Relaxed structures from a DFT study of interstitial H in amorphous In-Sn-Zn oxide (In:Sn:Zn = 3:1:2)

They can include metastable forms and reference structures, such as a clean host or a free molecule. Learned potentials proposed many of the starting structures, and made any amorphous part.

A periodic cell (HIn30O85Sn10Zn20, charge +1), relaxed in r2SCAN:
146
Lattice="12.2497 0 0 0 12.2497 0 0 0 12.2497" pbc="T T T"
In 2.118 6.284 0.055
In 11.357 6.437 0.221
O 2.296 8.424 0.168
O 5.312 8.601 0.243
O 9.352 5.854 0.268
O 9.94 11.199 0.358
In 5.243 6.343 0.623
In 7.513 12.209 0.694
O 8.94 1.502 0.819
In 9.557 3.568 0.782
O 5.425 4.093 0.756
O 8.099 8.609 0.932
Sn 9.967 9.298 1.097
O 2.56 11.427 1.074
O 5.509 11.476 1.347
O 1.409 2.592 1.432
O 3.955 1.52 1.495
In 3.481 3.545 1.456
O 0.56 5.585 1.576
O 3.476 5.89 1.632
In 10.724 0.768 1.68
In 1.961 9.588 1.846
Zn 8.462 6.652 1.886
O 10.778 7.617 1.894
Zn 5.389 9.622 1.889
O 10.999 2.849 2.258
Zn 6.641 4.199 2.33
O 6.476 6.264 2.272
O 0.154 11.9 2.271
In 1.938 0.798 2.402
O 8.544 4.382 2.423
Sn 0.444 3.885 2.727
O 3.727 9.223 2.878
O 7.443 12.165 2.908
In 5.301 0.575 3.044
O 9.79 10.049 2.994
O 5.851 2.653 3.318
O 2.567 4.071 3.39
O 0.561 9.303 3.403
Zn 11.739 7.541 3.494
In 3.107 6.1 3.647
O 6.376 9.143 3.632
Zn 7.972 10.321 3.729
O 10.331 0.519 3.934
O 8.722 6.876 3.888
O 3.308 1.01 3.985
O 0.783 2.186 4.049
In 11.48 10.934 3.964
O 1.266 6.747 4.239
In 6.622 7.055 4.222
O 11.478 4.504 4.374
In 9.197 4.815 4.376
Zn 8.438 0.622 4.454
H 0.806 0.662 4.591
O 4.499 7.214 4.712
Sn 4.595 9.333 4.726
O 5.037 11.398 4.729
O 6.805 4.939 4.84
In 11.082 2.289 4.854
Zn 1.63 8.514 4.94
O 0.875 11.982 4.932
In 2.532 2.603 5.244
O 9.082 2.792 5.179
Sn 6.114 3.089 5.214
O 11.154 7.496 5.338
O 2.781 9.939 5.442
Zn 3.117 11.871 5.354
O 8.172 11.058 5.568
O 6.88 1.24 5.702
Zn 0.272 5.701 5.677
Zn 9.212 7.527 5.856
O 4.361 3.232 6.12
O 1.905 4.408 6.138
O 7.233 7.684 6.304
O 9.147 5.561 6.388
O 11.446 10.708 6.394
In 6.21 11.542 6.498
O 2.413 0.868 6.735
O 12.066 1.916 6.752
O 4.996 9.555 6.756
O 1.544 8.003 6.886
In 11.783 8.689 6.897
Zn 3.596 5.032 6.953
In 7.078 5.644 6.977
Sn 0.606 12.15 7.006
In 8.38 2.128 7.132
O 6.798 3.513 7.116
O 9.769 0.633 7.391
Zn 3.064 9.348 7.448
In 9.302 10.828 7.431
O 5.065 6.005 7.592
O 9.745 8.663 7.591
O 12.134 5.574 7.66
Zn 6.472 8.781 7.823
Zn 1.112 3.927 7.858
Zn 10.225 5.186 7.88
O 5.046 0.297 8.106
O 1.939 10.94 8.122
O 7.247 10.666 8.17
In 5.406 2.477 8.332
O 9.702 3.312 8.434
Sn 11.069 1.822 8.575
O 2.503 5.215 8.681
O 3.364 2.468 8.79
In 1.334 6.92 8.827
O 12.224 0.223 8.927
In 3.052 0.371 8.975
O 7.261 1.509 8.956
O 7.462 5.626 9.007
O 12.106 8.476 8.987
O 2.639 8.588 9.315
O 0.241 3.133 9.443
O 10.005 10.499 9.527
In 5.506 6.233 9.619
Zn 1.141 9.884 9.611
O 10.235 6.115 9.697
O 5.743 8.456 9.712
Sn 10.235 8.475 9.689
In 6.365 11.862 9.749
O 5.407 3.942 9.976
Zn 8.528 2.384 10.116
In 3.354 4.037 10.134
Zn 11.665 4.811 10.124
O 10.006 1.186 10.2
O 8.421 7.947 10.194
O 4.272 11.098 10.473
Sn 8.464 5.798 10.691
O 0.6 6.278 10.845
Sn 10.891 11.751 10.816
In 3.879 8.933 10.926
O 2.443 1.007 11.001
O 3.945 6.4 11.075
O 0.272 10.596 11.099
O 8.141 3.797 11.317
O 7.282 10.758 11.32
Sn 7.051 8.743 11.398
O 6.135 1.089 11.523
O 6.755 6.55 11.477
In 0.73 2.631 11.628
Zn 6.231 3.069 11.562
O 10.77 8.407 11.662
O 11.312 3.994 11.863
O 2.364 4.082 11.871
Zn 1.314 11.928 11.931
O 11.941 0.852 12.043
In 4.213 0.173 12.155

A periodic cell (HIn30O85Sn10Zn20, charge +1), relaxed in HSE06:
146
Lattice="12.2497 0 0 0 12.2497 0 0 0 12.2497" pbc="T T T"
In 2.118 6.291 0.044
In 11.347 6.441 0.225
O 2.327 8.419 0.175
O 9.345 5.861 0.283
O 5.333 8.575 0.255
O 10.01 11.188 0.362
In 5.245 6.328 0.633
In 7.501 12.219 0.708
O 8.955 1.487 0.805
In 9.536 3.574 0.796
O 5.408 4.09 0.802
O 8.118 8.604 0.936
O 2.535 11.442 1.033
Sn 9.975 9.297 1.094
O 1.4 2.605 1.422
In 3.452 3.543 1.432
O 5.505 11.487 1.363
O 3.943 1.525 1.466
O 0.55 5.56 1.551
O 3.464 5.893 1.619
In 10.739 0.779 1.662
In 1.979 9.607 1.823
Zn 8.438 6.657 1.896
O 10.806 7.639 1.884
Zn 5.394 9.623 1.886
O 11.011 2.856 2.204
O 6.459 6.257 2.293
O 0.152 11.938 2.278
In 1.937 0.801 2.353
Zn 6.625 4.194 2.377
O 8.535 4.362 2.441
Sn 0.43 3.887 2.726
O 3.729 9.284 2.879
O 7.442 12.155 2.904
In 5.283 0.572 3.039
O 9.803 10.046 2.989
O 5.89 2.604 3.344
O 2.536 4.087 3.36
O 0.58 9.33 3.381
Zn 11.739 7.576 3.502
In 3.09 6.103 3.626
O 6.374 9.134 3.651
Zn 7.976 10.323 3.736
O 10.328 0.532 3.923
O 8.7 6.853 3.9
In 11.482 10.952 3.933
O 3.275 1.002 3.95
O 0.762 2.201 4.037
O 1.269 6.758 4.235
In 6.606 7.04 4.242
O 11.457 4.494 4.357
In 9.174 4.802 4.388
Zn 8.431 0.62 4.453
H 0.803 0.658 4.577
O 4.481 7.229 4.672
Sn 4.601 9.349 4.717
O 5.037 11.419 4.74
In 11.078 2.283 4.858
O 6.805 4.908 4.86
Zn 1.626 8.529 4.936
O 0.856 11.987 4.93
In 2.51 2.618 5.199
O 9.092 2.79 5.205
Sn 6.104 3.067 5.232
O 11.145 7.505 5.346
Zn 3.097 11.873 5.324
O 2.796 9.938 5.437
O 8.165 11.059 5.583
O 6.888 1.24 5.735
Zn 0.265 5.697 5.669
Zn 9.198 7.504 5.867
O 4.32 3.309 5.981
O 1.864 4.387 6.138
O 7.212 7.644 6.315
O 9.122 5.544 6.398
O 11.451 10.706 6.399
In 6.211 11.546 6.508
O 2.392 0.882 6.711
O 12.034 1.884 6.744
O 5.006 9.562 6.738
O 1.514 8.033 6.888
In 11.757 8.694 6.903
Zn 3.596 4.966 6.973
In 7.062 5.617 6.999
Sn 0.592 12.146 6.991
In 8.38 2.124 7.148
O 6.761 3.481 7.14
O 9.748 0.624 7.424
Zn 3.06 9.36 7.439
In 9.293 10.831 7.445
O 5.064 5.954 7.635
O 9.732 8.677 7.605
O 12.112 5.589 7.672
Zn 6.461 8.776 7.824
Zn 1.085 3.954 7.861
Zn 10.202 5.178 7.889
O 5.061 0.303 8.147
O 1.955 10.969 8.098
O 7.238 10.665 8.175
O 9.708 3.289 8.436
In 5.485 2.466 8.459
Sn 11.072 1.807 8.575
O 3.424 2.543 8.706
O 2.475 5.233 8.686
In 1.331 6.943 8.82
O 12.239 0.227 8.902
In 3.047 0.453 8.865
O 7.295 1.482 8.997
O 7.462 5.605 9.03
O 12.09 8.475 8.985
O 2.646 8.591 9.317
O 0.228 3.132 9.447
O 10.016 10.501 9.54
In 5.52 6.223 9.644
Zn 1.146 9.893 9.57
O 10.214 6.117 9.703
O 5.763 8.426 9.726
Sn 10.228 8.485 9.7
In 6.362 11.808 9.779
O 5.394 3.931 10.05
In 3.342 4.046 10.112
Zn 11.671 4.842 10.102
O 10.052 1.174 10.215
Zn 8.565 2.356 10.158
O 8.429 7.941 10.222
O 4.385 11.01 10.541
Sn 8.466 5.795 10.708
Sn 10.916 11.739 10.826
O 2.572 0.963 10.893
O 0.596 6.293 10.855
In 3.9 8.919 10.928
O 3.954 6.381 11.083
O 0.3 10.615 11.068
O 8.148 3.792 11.332
Sn 7.058 8.733 11.416
O 7.32 10.743 11.354
O 6.156 1.08 11.544
O 6.762 6.536 11.496
Zn 6.239 3.068 11.624
In 0.65 2.707 11.662
O 10.769 8.409 11.661
O 11.261 4.031 11.843
O 2.346 4.067 11.839
Zn 1.376 11.972 11.814
O 11.994 0.868 12.019
In 4.235 0.155 12.139

A periodic cell (HIn30O85Sn10Zn20, charge -1), relaxed in r2SCAN:
146
Lattice="12.2497 0 0 0 12.2497 0 0 0 12.2497" pbc="T T T"
In 4.134 0.149 0.025
Zn 1.189 11.871 0.042
In 2.116 6.212 0.143
O 9.415 5.839 0.185
In 11.365 6.583 0.167
O 2.266 8.383 0.246
O 5.296 8.556 0.272
O 9.871 11.258 0.345
In 9.587 3.582 0.726
In 5.252 6.291 0.676
In 7.468 12.204 0.659
O 5.528 4.083 0.793
O 8.84 1.562 0.897
O 8.05 8.658 0.913
Sn 9.892 9.376 1.061
O 0.461 5.634 1.446
O 5.52 11.419 1.36
O 2.539 11.466 1.365
O 4.219 1.549 1.558
O 1.547 2.564 1.568
In 10.63 0.776 1.673
In 3.612 3.503 1.65
O 3.482 5.766 1.734
O 10.594 7.646 1.834
Zn 8.543 6.616 1.853
Zn 5.486 9.57 1.927
In 2.001 9.507 1.976
O 11.019 2.849 2.234
O 0.054 11.885 2.211
O 6.574 6.301 2.263
Zn 6.739 4.181 2.36
O 8.654 4.49 2.389
Sn 0.37 3.975 2.694
In 1.728 0.791 2.776
O 3.81 9.138 2.889
O 7.516 12.096 2.868
In 5.342 0.521 3.08
O 9.874 9.916 3.096
H 1.919 4.496 3.287
O 6.501 2.423 3.352
O 0.474 9.255 3.427
Zn 10.903 8.021 3.636
O 6.457 9.174 3.661
O 4.21 3.953 3.822
Zn 8.046 10.44 3.849
O 10.254 0.544 3.866
In 3.38 5.898 3.851
O 8.863 6.94 3.932
Zn 8.237 1.236 4.03
In 11.535 11.028 4.02
O 3.375 1.062 4.066
O 0.847 2.35 4.083
In 6.749 7.104 4.217
O 11.413 4.521 4.39
In 9.23 4.823 4.401
O 1.571 6.631 4.373
O 5.013 11.356 4.724
In 11.148 2.22 4.829
O 6.859 4.958 4.791
O 4.688 7.227 4.774
Sn 4.639 9.292 4.752
Zn 1.587 8.427 4.886
O 0.942 11.958 4.925
O 9.121 2.76 5.087
Sn 5.834 3.203 5.089
Zn 3.034 11.784 5.306
In 2.509 2.471 5.445
O 11.18 7.536 5.421
O 2.787 9.835 5.411
Zn 0.307 5.738 5.581
O 6.74 1.256 5.694
O 8.081 10.876 5.708
O 1.932 4.35 6.149
Zn 9.219 7.509 6.056
O 4.323 3.081 6.411
O 9.144 5.542 6.419
O 7.249 7.664 6.373
O 11.38 10.74 6.418
In 6.192 11.561 6.514
O 12.078 1.905 6.741
O 2.448 0.794 6.816
O 4.98 9.566 6.796
O 1.537 8.019 6.938
In 11.827 8.764 6.947
Sn 0.614 12.142 6.95
In 8.287 2.105 7
O 6.749 3.526 7.01
Zn 3.564 4.992 7.024
In 7.042 5.61 6.96
O 9.722 0.668 7.37
Zn 3.042 9.338 7.448
In 9.26 10.862 7.454
O 12.145 5.61 7.587
O 5.026 5.994 7.609
O 9.767 8.677 7.638
Zn 1.047 3.958 7.849
Zn 6.465 8.805 7.842
Zn 10.268 5.158 7.882
O 4.992 0.227 8.17
O 7.22 10.665 8.248
O 1.893 10.897 8.153
In 5.35 2.433 8.275
O 9.65 3.303 8.359
Sn 11.033 1.829 8.538
O 2.476 5.172 8.729
In 1.316 6.906 8.838
O 12.176 0.213 8.9
O 7.217 1.518 8.895
O 3.357 2.343 8.989
O 7.44 5.646 8.99
O 12.102 8.491 9.04
In 3.009 0.276 9.105
O 0.207 3.128 9.399
O 2.627 8.563 9.365
O 9.993 10.532 9.542
In 5.483 6.207 9.639
O 10.257 6.081 9.697
O 5.708 8.43 9.732
Sn 10.216 8.513 9.686
Zn 1.152 9.875 9.688
In 6.325 11.879 9.771
Zn 8.498 2.437 9.985
O 5.402 3.937 9.962
O 9.97 1.212 10.184
In 3.352 4.007 10.189
Zn 11.675 4.76 10.209
O 8.424 7.941 10.211
O 4.169 11.071 10.577
Sn 8.459 5.791 10.656
O 0.623 6.263 10.844
Sn 10.931 11.807 10.767
In 3.834 8.886 10.997
O 3.939 6.373 11.14
O 0.285 10.647 11.149
O 2.339 0.914 11.176
O 8.152 3.791 11.273
O 7.241 10.736 11.31
Sn 7.006 8.723 11.387
O 6.1 1.059 11.504
O 6.754 6.528 11.485
Zn 6.229 3.043 11.556
O 10.766 8.508 11.647
In 0.836 2.55 11.729
O 11.367 3.837 11.859
O 2.416 4.035 11.955
O 11.871 0.865 12.082

A periodic cell (HIn30O85Sn10Zn20, charge -1), relaxed in HSE06:
146
Lattice="12.2497 0 0 0 12.2497 0 0 0 12.2497" pbc="T T T"
In 4.14 0.151 0.025
In 2.116 6.206 0.13
O 9.426 5.832 0.186
In 11.363 6.596 0.173
O 2.287 8.374 0.252
O 5.304 8.559 0.263
O 9.908 11.249 0.344
In 9.587 3.576 0.73
In 5.257 6.285 0.668
In 7.456 12.22 0.664
O 5.524 4.078 0.799
O 8.858 1.547 0.889
O 8.053 8.677 0.9
Sn 9.889 9.379 1.053
O 2.532 11.462 1.341
O 0.457 5.628 1.43
O 5.518 11.438 1.368
O 4.175 1.54 1.573
O 1.555 2.594 1.562
In 3.619 3.51 1.648
In 10.647 0.783 1.665
O 3.481 5.764 1.716
O 10.592 7.662 1.827
Zn 8.543 6.598 1.858
Zn 5.493 9.577 1.922
In 2.026 9.511 1.964
O 11.028 2.853 2.226
O 0.077 11.932 2.228
O 6.565 6.304 2.261
Zn 6.722 4.187 2.383
O 8.646 4.468 2.391
In 1.76 0.822 2.733
Sn 0.367 3.98 2.692
O 3.82 9.171 2.892
O 7.51 12.102 2.862
In 5.328 0.52 3.084
O 9.896 9.93 3.083
H 1.905 4.497 3.292
O 6.471 2.408 3.37
O 0.502 9.27 3.407
Zn 10.902 8.053 3.627
O 6.462 9.173 3.667
O 4.235 3.987 3.797
In 3.4 5.913 3.824
O 10.262 0.543 3.854
O 8.851 6.915 3.924
Zn 8.052 10.452 3.853
Zn 8.234 1.234 4.036
In 11.561 11.044 3.997
O 3.357 1.052 4.07
O 0.847 2.338 4.074
In 6.751 7.1 4.217
O 11.41 4.516 4.378
In 9.228 4.813 4.401
O 1.609 6.621 4.405
O 4.696 7.243 4.746
Sn 4.654 9.302 4.747
O 5.017 11.366 4.727
In 11.152 2.208 4.813
O 6.852 4.947 4.795
Zn 1.582 8.428 4.888
O 0.932 11.925 4.964
O 9.133 2.754 5.089
Sn 5.83 3.204 5.093
Zn 3.012 11.771 5.302
O 11.162 7.571 5.414
O 2.808 9.817 5.412
In 2.485 2.44 5.461
Zn 0.323 5.715 5.576
O 6.748 1.26 5.712
O 8.077 10.87 5.718
Zn 9.214 7.496 6.061
O 1.925 4.309 6.166
O 4.322 3.061 6.388
O 9.134 5.531 6.415
O 7.245 7.642 6.371
O 11.371 10.737 6.456
In 6.197 11.565 6.514
O 12.044 1.862 6.726
O 2.428 0.788 6.823
O 4.992 9.573 6.782
In 8.284 2.11 7.001
O 6.741 3.523 7.007
Zn 3.56 4.959 7.039
In 7.04 5.602 6.97
O 1.505 8.045 6.95
In 11.799 8.764 6.957
Sn 0.603 12.13 6.964
O 9.688 0.664 7.399
Zn 3.034 9.342 7.443
In 9.256 10.866 7.458
O 12.14 5.623 7.578
O 5.028 5.965 7.622
O 9.752 8.681 7.66
Zn 6.467 8.814 7.835
Zn 1.029 3.975 7.864
Zn 10.259 5.155 7.885
O 5.002 0.228 8.181
O 7.218 10.68 8.25
O 1.906 10.914 8.167
In 5.357 2.431 8.27
O 9.652 3.286 8.346
Sn 11.026 1.814 8.528
O 2.463 5.181 8.739
In 1.301 6.912 8.838
O 12.166 0.21 8.895
O 7.207 1.534 8.91
O 3.377 2.341 8.981
O 7.439 5.659 9
O 12.081 8.481 9.044
In 3.026 0.28 9.102
O 0.182 3.122 9.384
O 2.623 8.553 9.373
In 5.488 6.205 9.644
O 9.989 10.541 9.555
O 10.243 6.05 9.705
O 5.718 8.423 9.738
Sn 10.208 8.539 9.697
Zn 1.145 9.867 9.671
In 6.335 11.89 9.774
Zn 8.522 2.443 9.977
O 5.389 3.94 9.961
O 9.988 1.21 10.185
In 3.348 4 10.172
Zn 11.666 4.749 10.231
O 8.437 7.941 10.236
O 4.168 11.069 10.59
Sn 8.46 5.794 10.664
Sn 10.935 11.811 10.772
O 0.612 6.266 10.851
In 3.841 8.88 10.994
O 3.953 6.375 11.143
O 0.282 10.653 11.129
O 2.357 0.927 11.164
O 8.159 3.795 11.272
O 7.232 10.744 11.317
Sn 7.007 8.729 11.385
O 6.097 1.061 11.517
Zn 6.233 3.057 11.548
O 6.761 6.53 11.489
O 10.764 8.509 11.649
In 0.836 2.553 11.74
O 11.364 3.807 11.866
O 2.415 4.031 11.929
O 11.888 0.862 12.078
Zn 1.211 11.874 12.246

A periodic cell (HIn30O85Sn10Zn20, charge +1), relaxed in r2SCAN:
146
Lattice="12.2497 0 0 0 12.2497 0 0 0 12.2497" pbc="T T T"
In 2.132 6.324 0.019
O 2.33 8.463 0.1
In 11.358 6.426 0.25
O 5.318 8.605 0.227
O 9.36 5.827 0.272
O 10.033 11.195 0.417
In 5.26 6.366 0.618
O 5.436 4.121 0.75
In 7.488 12.217 0.708
In 9.572 3.531 0.807
O 8.947 1.471 0.85
O 8.085 8.617 0.932
Sn 9.955 9.282 1.127
O 2.546 11.489 1.064
O 1.43 2.679 1.421
O 5.492 11.491 1.361
O 3.986 1.585 1.477
In 3.492 3.628 1.455
O 0.576 5.638 1.609
O 3.472 5.967 1.616
In 10.685 0.696 1.772
In 2.001 9.61 1.791
Zn 8.505 6.638 1.907
O 10.666 7.552 1.933
Zn 5.392 9.623 1.874
O 11 2.802 2.32
Zn 6.663 4.198 2.32
O 6.499 6.255 2.263
In 2.056 0.931 2.357
O 8.568 4.371 2.439
O 0.262 12.076 2.48
Sn 0.439 3.913 2.744
O 3.734 9.209 2.857
O 7.437 12.174 2.924
O 9.706 10.087 2.967
In 5.32 0.573 3.075
O 0.556 9.287 3.245
O 5.873 2.659 3.32
O 2.603 4.139 3.393
Zn 11.767 7.512 3.449
H 0.327 12.137 3.474
In 3.05 6.177 3.625
O 6.369 9.116 3.613
Zn 7.909 10.325 3.739
O 8.719 6.862 3.907
O 10.332 0.376 3.975
O 3.334 0.999 3.991
O 0.822 2.294 4.03
In 6.61 7.03 4.212
O 1.175 6.754 4.315
O 11.487 4.601 4.355
In 9.241 4.804 4.394
In 11.23 10.562 4.352
Zn 8.445 0.585 4.491
O 4.486 7.21 4.705
Sn 4.606 9.33 4.715
O 5.029 11.381 4.71
In 11.143 2.165 4.809
O 6.856 4.937 4.854
Zn 1.523 8.589 4.902
O 0.727 11.72 4.975
O 10.95 8.394 5.07
O 9.172 2.782 5.194
Sn 6.136 3.098 5.214
Zn 2.865 11.795 5.201
In 2.535 2.551 5.27
O 2.793 9.876 5.422
O 8.165 11.032 5.597
O 6.9 1.245 5.706
Zn 0.416 5.514 5.694
Zn 9.178 7.67 5.772
O 4.391 3.202 6.133
O 1.965 4.355 6.184
O 7.221 7.712 6.283
O 9.247 5.691 6.364
In 6.162 11.558 6.497
O 2.379 0.851 6.676
O 11.291 10.728 6.655
O 12.048 1.926 6.751
O 4.991 9.57 6.752
O 1.454 8.037 6.861
Zn 3.661 5.013 6.959
In 7.158 5.671 6.971
In 11.719 8.678 6.984
Sn 0.548 12.153 6.95
In 8.404 2.146 7.133
O 6.836 3.534 7.111
Zn 3.043 9.379 7.42
O 9.745 0.644 7.474
In 9.257 10.835 7.533
O 12.16 5.609 7.606
O 5.125 6.001 7.577
O 9.71 8.608 7.694
Zn 6.456 8.79 7.809
Zn 1.194 3.911 7.926
Zn 10.251 5.21 7.887
O 5.017 0.34 8.117
O 1.935 10.962 8.095
O 7.204 10.687 8.187
In 5.404 2.5 8.309
O 9.721 3.338 8.447
Sn 11.085 1.838 8.586
O 3.317 2.557 8.726
O 2.537 5.266 8.672
In 1.337 6.938 8.814
O 0.034 0.275 8.935
In 2.988 0.452 8.882
O 7.256 1.519 8.96
O 7.502 5.621 9.004
O 12.119 8.482 9.055
O 2.661 8.598 9.271
O 0.249 3.162 9.469
In 5.542 6.237 9.606
Zn 1.165 9.915 9.581
O 9.991 10.51 9.618
O 10.257 6.103 9.719
O 5.769 8.461 9.703
Sn 10.25 8.483 9.753
In 6.34 11.884 9.763
O 5.424 3.929 9.962
Zn 8.54 2.374 10.107
In 3.379 4.086 10.139
Zn 11.662 4.808 10.169
O 10.073 1.237 10.265
O 8.45 7.93 10.255
O 4.298 11.101 10.495
Sn 8.478 5.781 10.705
O 0.597 6.285 10.847
In 3.904 8.962 10.883
Sn 10.927 11.776 10.863
O 2.479 1.057 10.957
O 3.967 6.378 11.051
O 0.308 10.61 11.09
O 8.157 3.776 11.331
O 7.295 10.776 11.332
Sn 7.061 8.755 11.401
O 6.142 1.103 11.537
O 6.758 6.537 11.462
In 0.74 2.632 11.64
Zn 6.244 3.083 11.562
O 10.812 8.409 11.719
Zn 1.385 11.95 11.839
O 11.334 3.989 11.917
O 2.368 4.117 11.859
In 4.227 0.202 12.148
O 11.993 0.828 12.149

A periodic cell (HIn30O85Sn10Zn20, charge +1), relaxed in HSE06:
146
Lattice="12.2497 0 0 0 12.2497 0 0 0 12.2497" pbc="T T T"
In 2.132 6.324 0.011
O 2.354 8.451 0.112
O 5.34 8.578 0.239
O 9.357 5.834 0.282
In 11.348 6.436 0.253
O 10.112 11.184 0.436
In 5.263 6.35 0.628
In 7.473 12.231 0.723
O 8.963 1.451 0.843
In 9.553 3.53 0.824
O 5.422 4.118 0.793
O 8.104 8.614 0.936
O 2.523 11.491 1.014
Sn 9.961 9.282 1.13
O 3.971 1.589 1.438
O 1.417 2.689 1.419
In 3.467 3.627 1.436
O 5.486 11.506 1.375
O 0.563 5.615 1.582
O 3.463 5.967 1.604
In 10.7 0.703 1.767
In 2.012 9.624 1.773
Zn 8.486 6.645 1.913
O 10.685 7.571 1.927
Zn 5.393 9.627 1.868
In 2.063 0.922 2.29
O 11.003 2.806 2.284
O 6.484 6.251 2.283
Zn 6.649 4.195 2.365
O 8.559 4.356 2.452
O 0.269 12.111 2.494
Sn 0.42 3.92 2.743
O 3.735 9.283 2.857
O 7.43 12.166 2.92
O 9.716 10.082 2.968
In 5.302 0.568 3.075
O 0.572 9.303 3.232
O 5.901 2.615 3.342
O 2.58 4.149 3.365
Zn 11.773 7.534 3.454
H 0.332 12.178 3.481
In 3.048 6.169 3.61
O 6.365 9.112 3.628
Zn 7.911 10.324 3.744
O 3.294 0.987 3.946
O 8.7 6.847 3.916
O 10.328 0.383 3.964
O 0.786 2.33 4.033
In 6.597 7.021 4.229
O 11.468 4.636 4.321
O 1.194 6.766 4.306
In 11.234 10.565 4.341
In 9.229 4.8 4.4
Zn 8.435 0.575 4.489
O 4.472 7.232 4.662
Sn 4.61 9.351 4.705
O 5.03 11.405 4.725
In 11.131 2.153 4.812
O 6.847 4.911 4.873
Zn 1.527 8.6 4.901
O 0.709 11.712 4.979
O 10.949 8.403 5.079
In 2.516 2.563 5.223
O 9.187 2.791 5.215
Sn 6.127 3.077 5.229
Zn 2.843 11.798 5.178
O 2.807 9.878 5.418
O 8.156 11.033 5.608
O 6.914 1.249 5.733
Zn 0.415 5.514 5.674
Zn 9.167 7.647 5.781
O 4.353 3.248 6.013
O 1.929 4.332 6.186
O 7.203 7.674 6.294
O 9.216 5.674 6.371
In 6.166 11.562 6.506
O 2.355 0.873 6.646
O 12.011 1.895 6.74
O 5.004 9.576 6.734
O 11.278 10.737 6.651
O 1.423 8.069 6.867
Sn 0.536 12.154 6.937
Zn 3.658 4.928 6.99
In 7.135 5.647 6.989
In 11.698 8.698 6.989
In 8.408 2.149 7.144
O 6.804 3.504 7.132
Zn 3.046 9.392 7.413
O 9.724 0.641 7.504
In 9.253 10.842 7.542
O 12.138 5.628 7.598
O 5.116 5.944 7.62
O 9.703 8.625 7.709
Zn 6.449 8.787 7.81
Zn 1.138 3.956 7.92
Zn 10.231 5.209 7.892
O 1.952 10.989 8.068
O 5.036 0.341 8.15
O 7.205 10.687 8.19
In 5.479 2.486 8.421
O 9.73 3.317 8.448
Sn 11.087 1.821 8.584
O 3.394 2.612 8.663
O 2.498 5.275 8.683
In 2.989 0.522 8.78
In 1.332 6.961 8.806
O 0.055 0.284 8.902
O 7.287 1.496 8.999
O 7.504 5.606 9.022
O 12.103 8.481 9.053
O 2.665 8.602 9.273
O 0.236 3.161 9.473
Zn 1.167 9.926 9.538
In 5.555 6.224 9.63
O 10.001 10.516 9.631
O 10.24 6.099 9.724
O 5.789 8.429 9.716
Sn 10.244 8.496 9.763
In 6.349 11.837 9.789
O 5.412 3.924 10.029
Zn 8.577 2.352 10.141
In 3.367 4.088 10.118
Zn 11.66 4.828 10.163
O 10.114 1.219 10.273
O 8.459 7.925 10.281
O 4.416 11.01 10.567
Sn 8.48 5.778 10.719
O 2.597 1.005 10.854
O 0.59 6.296 10.859
In 3.921 8.931 10.889
Sn 10.943 11.763 10.881
O 3.973 6.369 11.059
O 0.33 10.631 11.053
O 8.165 3.77 11.345
Sn 7.068 8.747 11.416
O 7.336 10.762 11.366
O 6.765 6.523 11.48
O 6.163 1.095 11.554
Zn 6.249 3.083 11.615
In 0.671 2.692 11.672
O 10.808 8.417 11.719
Zn 1.43 11.988 11.736
O 2.354 4.097 11.831
O 11.288 4.008 11.906
In 4.249 0.181 12.127
O 12.039 0.843 12.127
